Relaxed structures from a DFT study of the Σ7 (321)[-111] symmetric tilt grain boundary in fcc Au

They can include metastable forms and reference structures, such as a clean host or a free molecule. Learned potentials proposed many of the starting structures, and made any amorphous part.

One form of the boundary (Au44), relaxed in r2SCAN:
{"group": "P2_1/c", "cell": {"a": 5.051, "b": 24.838, "c": 7.144, "beta": 118.13}, "sites": [["Au", "4e", 0.0344, 0.5324, 0.1791], ["Au", "4e", 0.111, 0.6016, 0.5371], ["Au", "4e", 0.1375, 0.2097, 0.0535], ["Au", "4e", 0.1852, 0.6692, 0.8953], ["Au", "4e", 0.1895, 0.1433, 0.3973], ["Au", "4e", 0.2432, 0.7257, 0.2688], ["Au", "4e", 0.2485, 0.0785, 0.7507], ["Au", "4e", 0.3202, 0.0105, 0.1066], ["Au", "4e", 0.3895, 0.5554, 0.9608], ["Au", "4e", 0.4391, 0.1917, 0.8022], ["Au", "4e", 0.4603, 0.6193, 0.3195]]}

One form of the boundary (Au148), relaxed in r2SCAN:
148
Lattice="7.1438 0 0 0 13.3648 0 0 0 27.8838" pbc="T T T"
Au 3.357 3.325 0.064
Au 0.793 7.895 0.068
Au 5.555 12.55 0.074
Au 5.853 2.11 0.42
Au 4.355 7.947 1.243
Au 1.86 12.461 1.26
Au 1.453 1.966 1.471
Au 6.495 6.129 1.58
Au 4.087 10.747 1.554
Au 1.799 4.798 1.991
Au 4.114 0.48 2.082
Au 6.629 9.378 2.057
Au 1.788 7.617 2.639
Au 4.183 3.236 2.668
Au 6.498 12.143 2.676
Au 6.467 1.589 3.213
Au 4.15 5.988 3.232
Au 1.775 10.458 3.243
Au 6.552 4.409 3.74
Au 1.729 0.061 3.838
Au 4.147 8.923 3.834
Au 1.751 2.891 4.231
Au 6.526 7.328 4.24
Au 4.111 11.813 4.281
Au 1.754 5.724 4.84
Au 4.121 1.294 4.893
Au 6.512 10.197 4.862
Au 4.144 4.134 5.427
Au 1.735 8.573 5.424
Au 6.496 13.044 5.447
Au 6.532 2.554 5.967
Au 4.141 7.002 5.976
Au 1.746 11.456 5.989
Au 1.746 0.981 6.535
Au 6.525 5.429 6.5
Au 4.117 9.878 6.524
Au 1.763 3.845 7.04
Au 6.504 8.283 7.044
Au 4.12 12.74 7.065
Au 4.141 2.25 7.63
Au 1.754 6.696 7.618
Au 6.502 11.137 7.623
Au 6.513 0.653 8.188
Au 4.147 5.112 8.177
Au 1.736 9.55 8.198
Au 6.529 3.517 8.707
Au 4.126 7.966 8.73
Au 1.742 12.399 8.728
Au 1.746 1.954 9.248
Au 6.513 6.403 9.247
Au 4.092 10.84 9.251
Au 4.129 0.361 9.813
Au 1.78 4.817 9.821
Au 6.518 9.27 9.834
Au 4.147 3.201 10.376
Au 1.741 7.673 10.396
Au 6.504 12.076 10.353
Au 6.501 1.596 10.961
Au 4.126 6.067 10.976
Au 1.67 10.509 11.121
Au 6.537 4.494 11.39
Au 4.096 8.977 11.413
Au 1.721 13.358 11.396
Au 1.775 2.904 12.015
Au 6.484 7.402 11.994
Au 4.053 11.857 11.961
Au 1.748 5.763 12.619
Au 4.095 1.245 12.657
Au 6.388 10.137 12.768
Au 4.084 4.042 13.147
Au 6.432 12.939 13.062
Au 1.557 8.565 13.263
Au 6.616 2.685 13.63
Au 4.152 7.233 13.669
Au 1.589 0.815 14.016
Au 6.35 5.47 14.01
Au 3.787 10.04 14.006
Au 1.291 11.255 14.362
Au 5.284 0.904 15.202
Au 2.789 5.418 15.185
Au 5.691 11.399 15.413
Au 3.057 2.618 15.496
Au 0.649 7.236 15.522
Au 5.344 8.567 15.933
Au 0.515 3.986 15.999
Au 3.029 12.885 16.024
Au 0.646 1.222 16.618
Au 5.356 5.748 16.581
Au 2.961 10.129 16.61
Au 5.369 2.906 17.185
Au 2.994 7.377 17.174
Au 0.676 11.775 17.155
Au 0.592 8.956 17.682
Au 2.997 4.442 17.776
Au 5.414 13.304 17.78
Au 3.033 1.552 18.223
Au 0.618 6.037 18.182
Au 5.393 10.474 18.173
Au 0.632 3.168 18.804
Au 5.389 7.641 18.782
Au 3.023 12.071 18.835
Au 0.648 0.32 19.389
Au 5.409 4.792 19.366
Au 3 9.231 19.369
Au 5.398 1.909 19.931
Au 3.003 6.363 19.918
Au 0.611 10.811 19.909
Au 0.619 7.936 20.442
Au 3.027 3.486 20.466
Au 5.398 12.384 20.477
Au 3.024 0.624 21.006
Au 0.639 5.082 20.986
Au 5.381 9.52 20.982
Au 0.642 2.228 21.565
Au 5.39 6.669 21.56
Au 3.002 11.115 21.571
Au 5.408 3.815 22.14
Au 2.997 8.253 22.119
Au 0.631 12.712 22.129
Au 0.615 9.848 22.649
Au 5.402 0.966 22.67
Au 3.018 5.399 22.672
Au 3.052 2.524 23.193
Au 0.631 6.962 23.188
Au 5.398 11.411 23.19
Au 0.626 4.095 23.776
Au 5.364 8.547 23.763
Au 3.014 13.004 23.755
Au 0.64 1.289 24.295
Au 5.403 5.692 24.338
Au 2.997 10.164 24.318
Au 3.018 7.298 24.918
Au 0.642 11.769 24.902
Au 5.474 2.856 25.063
Au 5.423 0.007 25.338
Au 0.607 8.871 25.332
Au 3.048 4.388 25.354
Au 3.091 1.508 25.903
Au 0.66 5.963 25.936
Au 5.369 10.461 25.957
Au 5.396 7.601 26.561
Au 3.049 12.12 26.599
Au 0.755 3.228 26.71
Au 0.711 0.426 27.003
Au 3.06 9.322 27.089
Au 5.587 4.8 27.205
Au 2.992 6.132 27.611
Au 0.528 10.68 27.572

One form of the boundary (Au46), relaxed in r2SCAN:
{"group": "P2_1/c", "cell": {"a": 5.051, "b": 25.951, "c": 7.144, "beta": 118.13}, "sites": [["Au", "2c", 0, 0, 0.5], ["Au", "4e", 0.066, 0.5636, 0.3538], ["Au", "4e", 0.0786, 0.2268, 0.8356], ["Au", "4e", 0.1367, 0.1725, 0.2099], ["Au", "4e", 0.1384, 0.6251, 0.7136], ["Au", "4e", 0.21, 0.1078, 0.5682], ["Au", "4e", 0.2394, 0.6943, 0.0933], ["Au", "4e", 0.2871, 0.0418, 0.9279], ["Au", "4e", 0.36, 0.5212, 0.7868], ["Au", "4e", 0.429, 0.5855, 0.1429], ["Au", "4e", 0.4587, 0.2112, 0.658], ["Au", "4e", 0.489, 0.6477, 0.4973]]}

One form of the boundary (Au94), relaxed in r2SCAN:
94
Lattice="7.1438 0 0 2.3813 8.9099 0 0 0 26.6711" pbc="T T T"
Au 2.9 3.055 0.118
Au 7.638 7.477 0.11
Au 2.886 0.206 0.632
Au 7.656 4.648 0.672
Au 0.523 1.781 1.222
Au 5.261 6.219 1.2
Au 5.287 3.356 1.746
Au 2.87 7.797 1.725
Au 5.265 0.496 2.271
Au 2.883 4.938 2.309
Au 2.878 2.123 2.927
Au 7.629 6.555 2.9
Au 5.253 8.196 3.322
Au 7.69 3.654 3.487
Au 0.472 0.798 3.965
Au 5.277 5.206 3.957
Au 5.312 2.44 4.468
Au 2.898 6.829 4.464
Au 7.671 8.598 5.096
Au 2.901 4.03 5.201
Au 7.633 5.49 5.599
Au 2.631 1.184 5.671
Au 5.391 7.23 5.887
Au 7.023 1.286 6.772
Au 4.549 2.542 7.074
Au 2.042 7.268 7.055
Au 4.167 5.342 7.413
Au 6.784 4.012 7.79
Au 4.309 8.564 8.039
Au 1.959 2.474 8.285
Au 6.649 6.811 8.376
Au 4.317 0.684 9.092
Au 1.859 5.227 9.05
Au 4.255 3.593 9.658
Au 9.029 8.112 9.67
Au 6.69 2.052 9.929
Au 4.267 6.502 10.084
Au 1.869 0.489 10.732
Au 6.625 4.892 10.652
Au 1.843 3.302 11.2
Au 6.622 7.725 11.237
Au 4.283 1.72 11.799
Au 1.866 6.159 11.823
Au 6.631 0.159 12.337
Au 4.246 4.596 12.332
Au 6.638 3.006 12.849
Au 4.238 7.445 12.874
Au 1.887 1.433 13.445
Au 6.625 5.855 13.454
Au 1.869 4.262 14.008
Au 6.639 8.703 13.968
Au 4.264 2.691 14.535
Au 9.002 7.129 14.558
Au 6.655 1.113 15.061
Au 4.238 5.554 15.082
Au 6.642 3.972 15.645
Au 4.26 8.413 15.607
Au 1.896 2.354 16.235
Au 6.647 6.787 16.263
Au 4.272 0.714 16.658
Au 1.835 5.256 16.822
Au 4.249 3.703 17.292
Au 9.053 8.112 17.3
Au 6.627 2.081 17.8
Au 4.213 6.47 17.803
Au 1.855 0.312 18.432
Au 6.624 4.88 18.537
Au 1.892 3.42 18.935
Au 6.894 7.725 19.006
Au 4.134 1.68 19.223
Au 2.502 7.624 20.107
Au 7.483 1.642 20.391
Au 4.976 6.368 20.409
Au 5.358 3.568 20.749
Au 2.741 4.898 21.125
Au 5.216 0.346 21.374
Au 7.566 6.436 21.621
Au 2.876 2.099 21.711
Au 7.666 3.683 22.386
Au 5.208 8.226 22.428
Au 0.496 0.798 23.006
Au 5.27 5.316 22.993
Au 2.835 6.858 23.264
Au 5.259 2.408 23.419
Au 2.9 4.018 23.988
Au 7.656 8.421 24.068
Au 7.682 5.608 24.536
Au 2.903 1.185 24.572
Au 5.242 7.19 25.134
Au 7.659 2.751 25.158
Au 5.279 4.313 25.667
Au 2.894 8.751 25.673
Au 5.288 1.464 26.209
Au 2.887 5.904 26.184

One form of the boundary (Au46), relaxed in r2SCAN:
{"group": "P2_1/c", "cell": {"a": 5.051, "b": 25.952, "c": 7.144, "beta": 118.13}, "sites": [["Au", "2d", 0.5, 0, 0.5], ["Au", "4e", 0.0107, 0.1477, 0.0029], ["Au", "4e", 0.0417, 0.7112, 0.8418], ["Au", "4e", 0.0708, 0.0855, 0.3573], ["Au", "4e", 0.14, 0.0212, 0.7133], ["Au", "4e", 0.213, 0.5418, 0.572], ["Au", "4e", 0.2603, 0.1943, 0.407], ["Au", "4e", 0.2903, 0.6078, 0.9316], ["Au", "4e", 0.3613, 0.1251, 0.7865], ["Au", "4e", 0.3636, 0.6725, 0.2899], ["Au", "4e", 0.4218, 0.7268, 0.6641], ["Au", "4e", 0.4339, 0.0636, 0.1463]]}

One form of the boundary (Au94), relaxed in r2SCAN:
94
Lattice="11.9063 4.4549 0 -2.3813 4.4549 0 0 0 26.6604" pbc="T T T"
Au 2.804 4.936 0.397
Au 9.969 5.034 0.516
Au 2.822 2.036 0.918
Au 7.605 6.607 1.049
Au 0.454 3.657 1.493
Au 7.601 3.723 1.539
Au 0.443 0.82 2.113
Au 5.212 5.272 2.076
Au 5.216 2.41 2.562
Au 9.981 6.912 2.711
Au 2.831 3.953 3.125
Au 9.987 4.061 3.285
Au 2.824 1.082 3.67
Au 7.623 5.632 3.756
Au 0.444 2.681 4.302
Au 5.236 7.193 4.253
Au 5.205 4.343 4.819
Au -1.96 4.338 4.954
Au 2.853 5.928 5.237
Au 10.034 5.94 5.592
Au 2.839 2.933 5.886
Au 7.592 7.514 6.048
Au 0.455 4.596 6.396
Au 7.653 4.648 6.418
Au 5.281 6.302 7.094
Au 0.477 1.88 7.279
Au 5.194 3.311 7.542
Au 9.808 7.87 7.668
Au 2.925 4.951 7.817
Au 6.946 7.869 8.874
Au -0.177 4.821 9.037
Au 6.89 4.936 9.008
Au 1.922 3.086 9.505
Au 9.225 6.187 9.781
Au 4.423 1.842 10.026
Au 4.363 4.645 10.337
Au 11.521 4.571 10.256
Au 6.795 2.984 10.981
Au -0.444 2.869 11.079
Au 6.729 5.895 11.57
Au 1.934 1.294 11.701
Au 9.136 4.283 11.921
Au 1.962 4.233 12.132
Au 9.086 7.122 12.622
Au 4.321 2.689 12.709
Au -0.471 1.009 13.225
Au 4.315 5.542 13.164
Au 6.721 3.974 13.727
Au -0.444 3.876 13.846
Au 6.703 6.874 14.248
Au 1.92 2.303 14.379
Au 9.071 5.253 14.823
Au 1.924 5.187 14.869
Au 4.313 3.637 15.406
Au 9.082 8.09 15.443
Au 4.31 6.499 15.892
Au -0.456 1.998 16.041
Au 6.694 4.957 16.455
Au -0.462 4.849 16.615
Au 6.701 7.828 17
Au 1.902 3.278 17.086
Au 4.289 1.716 17.583
Au 9.081 6.229 17.632
Au 4.32 4.567 18.15
Au 11.485 4.572 18.285
Au 6.672 2.982 18.567
Au -0.509 2.97 18.922
Au 6.687 5.976 19.216
Au 1.933 1.396 19.379
Au 1.872 4.261 19.748
Au 9.07 4.314 19.726
Au 4.244 2.608 20.424
Au 9.048 7.03 20.61
Au 4.331 5.599 20.872
Au -0.283 1.04 20.999
Au 6.6 3.959 21.148
Au 2.58 1.041 22.204
Au 2.635 3.974 22.338
Au 9.702 4.089 22.368
Au 7.603 5.824 22.835
Au 0.3 2.723 23.111
Au 5.102 7.068 23.356
Au -1.996 4.339 23.586
Au 5.162 4.265 23.667
Au 2.73 5.926 24.311
Au 9.969 6.041 24.409
Au 2.796 3.015 24.9
Au 7.591 7.616 25.032
Au 0.389 4.627 25.251
Au 7.563 4.677 25.462
Au 0.439 1.788 25.952
Au 5.204 6.22 26.039
Au 5.21 3.368 26.494
Au 9.996 7.901 26.555

One form of the boundary (Au46), relaxed in r2SCAN:
{"group": "P2_1/c", "cell": {"a": 5.051, "b": 25.952, "c": 7.144, "beta": 118.13}, "sites": [["Au", "2d", 0.5, 0, 0.5], ["Au", "4e", 0.0106, 0.6477, 0.5028], ["Au", "4e", 0.0418, 0.2112, 0.3418], ["Au", "4e", 0.0708, 0.5855, 0.8572], ["Au", "4e", 0.14, 0.5212, 0.2133], ["Au", "4e", 0.213, 0.0418, 0.072], ["Au", "4e", 0.2602, 0.6943, 0.907], ["Au", "4e", 0.2903, 0.1078, 0.4316], ["Au", "4e", 0.3613, 0.6251, 0.2865], ["Au", "4e", 0.3637, 0.1725, 0.7899], ["Au", "4e", 0.4219, 0.2268, 0.1641], ["Au", "4e", 0.4338, 0.5636, 0.6463]]}

The boundary's supercell (Au132), relaxed in r2SCAN:
132
Lattice="9.5251 -4.4549 0 2.3813 8.9099 0 0 0 24.8377" pbc="T T T"
Au 8.938 -3.322 0.511
Au 6.557 1.133 0.511
Au 4.176 5.588 0.511
Au 6.568 -1.718 1.076
Au 4.187 2.738 1.076
Au 11.331 2.737 1.075
Au 4.186 -0.161 1.518
Au 1.805 4.293 1.517
Au 8.949 4.294 1.518
Au 1.811 1.41 2.117
Au 8.955 1.411 2.117
Au 6.574 5.865 2.118
Au 8.961 -1.376 2.751
Au 6.581 3.079 2.753
Au 4.199 7.533 2.752
Au 9.042 -4.157 3.318
Au 6.661 0.299 3.318
Au 4.28 4.753 3.318
Au 6.532 -2.807 3.761
Au 4.15 1.649 3.761
Au 1.77 6.103 3.759
Au 4.354 -1.11 4.163
Au 1.972 3.344 4.163
Au 9.118 3.343 4.164
Au 7.927 -1.111 5.365
Au 5.544 3.344 5.366
Au 3.163 7.798 5.365
Au 0.579 1.647 5.768
Au 7.722 1.648 5.768
Au 5.342 6.103 5.768
Au 3.089 0.298 6.211
Au 10.233 0.299 6.21
Au 7.852 4.753 6.211
Au 5.39 -1.376 6.777
Au 3.008 3.078 6.776
Au 10.152 3.079 6.778
Au 7.765 -3.044 7.411
Au 5.383 1.41 7.412
Au 3.002 5.865 7.411
Au 0.615 -0.162 8.011
Au 7.759 -0.161 8.011
Au 5.377 4.294 8.011
Au 10.141 -1.718 8.452
Au 7.759 2.737 8.453
Au 5.378 7.191 8.453
Au 2.986 1.132 9.018
Au 10.129 1.132 9.018
Au 7.749 5.587 9.018
Au 5.356 -0.482 9.595
Au 2.975 3.973 9.594
Au 10.119 3.973 9.595
Au 7.754 -2.07 10.173
Au 5.372 2.385 10.173
Au 2.991 6.839 10.173
Au 0.597 0.8 10.714
Au 7.741 0.8 10.714
Au 5.36 5.255 10.714
Au 2.976 -0.801 11.234
Au 10.12 -0.801 11.233
Au 7.739 3.654 11.234
Au 5.345 -2.386 11.775
Au 2.964 2.069 11.774
Au 10.107 2.069 11.774
Au 5.36 0.481 12.353
Au 2.98 4.936 12.352
Au 10.123 4.936 12.352
Au 7.731 -1.133 12.93
Au 5.349 3.322 12.93
Au 2.968 7.777 12.929
Au 0.576 1.718 13.494
Au 7.72 1.717 13.495
Au 5.339 6.173 13.495
Au 2.958 0.161 13.937
Au 10.102 0.162 13.936
Au 7.72 4.616 13.937
Au 5.333 -1.41 14.537
Au 2.951 3.044 14.536
Au 10.095 3.045 14.536
Au 7.707 -3.078 15.171
Au 5.326 1.376 15.172
Au 2.945 5.831 15.17
Au 7.627 -0.298 15.737
Au 5.245 4.156 15.737
Au 2.864 8.612 15.736
Au 10.137 -1.648 16.178
Au 7.756 2.806 16.179
Au 5.375 7.262 16.18
Au 2.789 1.112 16.583
Au 9.934 1.111 16.582
Au 7.552 5.565 16.582
Au 8.744 -3.343 17.784
Au 6.362 1.111 17.785
Au 3.979 5.566 17.784
Au 6.565 -1.648 18.187
Au 4.184 2.807 18.187
Au 11.328 2.808 18.186
Au 4.054 -0.298 18.63
Au 1.673 4.156 18.629
Au 8.817 4.157 18.63
Au 1.754 1.376 19.197
Au 8.898 1.377 19.195
Au 6.516 5.831 19.195
Au 8.904 -1.41 19.83
Au 6.523 3.045 19.83
Au 4.142 7.499 19.83
Au 6.529 0.161 20.43
Au 4.148 4.616 20.43
Au 11.291 4.617 20.43
Au 6.528 -2.736 20.872
Au 4.147 1.718 20.872
Au 1.766 6.173 20.871
Au 4.158 -1.132 21.437
Au 1.777 3.323 21.436
Au 8.921 3.323 21.437
Au 1.787 0.482 22.014
Au 8.931 0.482 22.013
Au 6.55 4.937 22.014
Au 8.915 -2.384 22.592
Au 6.534 2.07 22.592
Au 4.152 6.525 22.592
Au 6.547 -0.8 23.133
Au 4.165 3.655 23.133
Au 11.309 3.655 23.133
Au 4.168 0.801 23.652
Au 1.786 5.256 23.652
Au 8.93 5.256 23.653
Au 1.799 2.386 24.193
Au 8.943 2.386 24.193
Au 6.562 6.841 24.193
Au 1.783 -0.481 24.771
Au 8.927 -0.481 24.771
Au 6.546 3.974 24.772

The boundary's supercell (Au130), relaxed in r2SCAN:
130
Lattice="9.5251 -4.4549 0 2.3813 8.9099 0 0 0 24.8377" pbc="T T T"
Au 8.994 -3.32 0.469
Au 6.615 1.084 0.546
Au 4.224 5.572 0.459
Au 4.254 2.693 1.093
Au 11.395 2.721 1.086
Au 6.674 -1.752 1.235
Au 4.241 -0.241 1.514
Au 1.856 4.294 1.538
Au 9.008 4.304 1.525
Au 1.868 1.394 2.107
Au 6.686 5.796 2.091
Au 8.981 1.428 2.175
Au 6.618 3.004 2.819
Au 4.256 7.541 2.805
Au 9.078 -1.349 2.893
Au 9.018 -4.154 3.207
Au 4.339 4.777 3.226
Au 6.778 0.18 3.446
Au 4.226 1.491 3.767
Au 1.762 6.11 3.807
Au 4.482 -1.284 4.139
Au 2.149 3.324 4.182
Au 9.103 3.496 4.174
Au 7.013 -2.49 4.529
Au 5.389 3.369 5.369
Au 3.064 7.951 5.365
Au 9.788 -2.567 5.57
Au 7.656 1.651 5.67
Au 5.202 6.163 5.733
Au 10.092 0.258 6.087
Au 3.058 0.273 6.153
Au 7.694 4.736 6.24
Au 5.374 -1.375 6.772
Au 2.894 3.042 6.822
Au 10.062 3.037 6.771
Au 7.66 -3.033 7.324
Au 5.334 1.407 7.372
Au 2.893 5.889 7.366
Au 7.72 -0.17 7.821
Au 0.533 -0.091 7.97
Au 5.282 4.332 8.008
Au 10.041 -1.714 8.37
Au 7.672 2.721 8.43
Au 5.287 7.222 8.44
Au 2.926 1.145 9.012
Au 10.041 1.12 8.982
Au 7.668 5.589 9.035
Au 5.312 -0.466 9.557
Au 2.894 3.999 9.596
Au 10.046 3.979 9.572
Au 7.695 -2.047 10.096
Au 2.915 6.85 10.146
Au 5.303 2.409 10.166
Au 0.539 0.822 10.689
Au 7.676 0.809 10.677
Au 5.283 5.281 10.743
Au 2.925 -0.791 11.233
Au 10.06 -0.792 11.217
Au 7.672 3.662 11.239
Au 5.283 -2.35 11.766
Au 2.902 2.099 11.785
Au 10.048 2.066 11.766
Au 5.301 0.527 12.35
Au 10.067 4.955 12.331
Au 2.928 4.947 12.405
Au 7.682 -1.117 12.878
Au 2.912 7.775 12.888
Au 5.292 3.371 12.965
Au 0.511 1.733 13.504
Au 7.653 1.762 13.512
Au 5.232 6.207 13.654
Au 2.898 0.151 13.943
Au 7.665 4.696 13.933
Au 10.05 0.161 13.957
Au 5.221 -1.341 14.51
Au 10.039 3.061 14.526
Au 2.926 3.027 14.594
Au 7.65 -3.086 15.224
Au 5.288 1.451 15.237
Au 2.828 5.804 15.311
Au 7.568 -0.322 15.645
Au 2.888 8.609 15.626
Au 5.128 4.275 15.865
Au 10.144 -1.655 16.226
Au 7.68 2.963 16.185
Au 2.804 0.959 16.593
Au 9.757 1.131 16.601
Au 7.425 5.739 16.558
Au 4.893 6.945 16.947
Au 8.843 -3.496 17.784
Au 6.517 1.086 17.788
Au 2.118 7.022 17.989
Au 4.25 2.804 18.089
Au 6.705 -1.708 18.152
Au 1.815 4.197 18.506
Au 8.848 4.182 18.572
Au 4.212 -0.281 18.659
Au 1.845 1.418 19.189
Au 9.013 1.413 19.241
Au 6.532 5.83 19.191
Au 4.246 7.488 19.743
Au 9.013 -1.434 19.785
Au 6.573 3.048 19.79
Au 4.186 4.625 20.24
Au 6.625 0.123 20.427
Au 11.373 4.546 20.389
Au 4.234 1.734 20.849
Au 1.865 6.168 20.789
Au 6.619 -2.767 20.859
Au 1.866 3.335 21.401
Au 8.98 3.31 21.431
Au 4.238 -1.134 21.454
Au 1.861 0.476 21.991
Au 9.013 0.456 22.014
Au 6.594 4.921 21.976
Au 4.212 6.502 22.514
Au 8.992 -2.395 22.564
Au 6.604 2.046 22.585
Au 4.23 3.646 23.096
Au 11.367 3.633 23.107
Au 6.623 -0.826 23.162
Au 1.846 5.247 23.636
Au 4.234 0.793 23.658
Au 8.982 5.246 23.652
Au 1.859 2.389 24.185
Au 9.004 2.356 24.204
Au 6.623 6.805 24.185
Au 1.84 -0.5 24.75
Au 8.979 -0.492 24.824
Au 6.605 3.928 24.768

The cleaved cell (Au44), relaxed in r2SCAN:
44
Lattice="4.7625 4.4549 0 -2.3813 4.4549 0 0 0 37.8377" pbc="T T F"
Au -1.587 3.394 7.183
Au 0.694 1.731 7.54
Au 0.729 4.604 7.947
Au 3.054 2.973 8.387
Au 2.982 5.772 9.026
Au -1.823 4.3 9.782
Au 0.575 2.727 10.239
Au 0.591 5.599 10.747
Au 2.929 3.985 11.308
Au 2.958 6.831 11.877
Au 0.588 0.803 12.455
Au 0.578 3.666 12.98
Au 0.581 6.547 13.501
Au 2.976 4.963 14.079
Au 2.966 7.796 14.651
Au 0.577 1.739 15.222
Au 0.583 4.646 15.671
Au 2.961 3.081 16.263
Au 2.947 5.864 16.914
Au -1.886 4.191 17.467
Au 0.618 2.848 17.91
Au 0.407 5.609 18.318
Au 4 5.601 19.525
Au 1.823 7.292 19.923
Au 1.695 4.186 20.357
Au -0.613 5.862 20.936
Au -0.602 3.077 21.573
Au 4.158 4.636 22.166
Au 1.776 6.188 22.614
Au 1.778 3.339 23.186
Au -0.594 4.959 23.76
Au -0.609 2.088 24.335
Au 1.768 8.118 24.857
Au 1.778 5.256 25.382
Au 1.766 2.375 25.961
Au -0.645 3.984 26.529
Au -0.602 1.143 27.09
Au 1.763 7.182 27.599
Au 1.745 4.3 28.055
Au -0.594 5.771 28.813
Au -0.523 2.973 29.449
Au 4.296 4.603 29.89
Au 1.88 6.186 30.298
Au 1.979 3.394 30.655
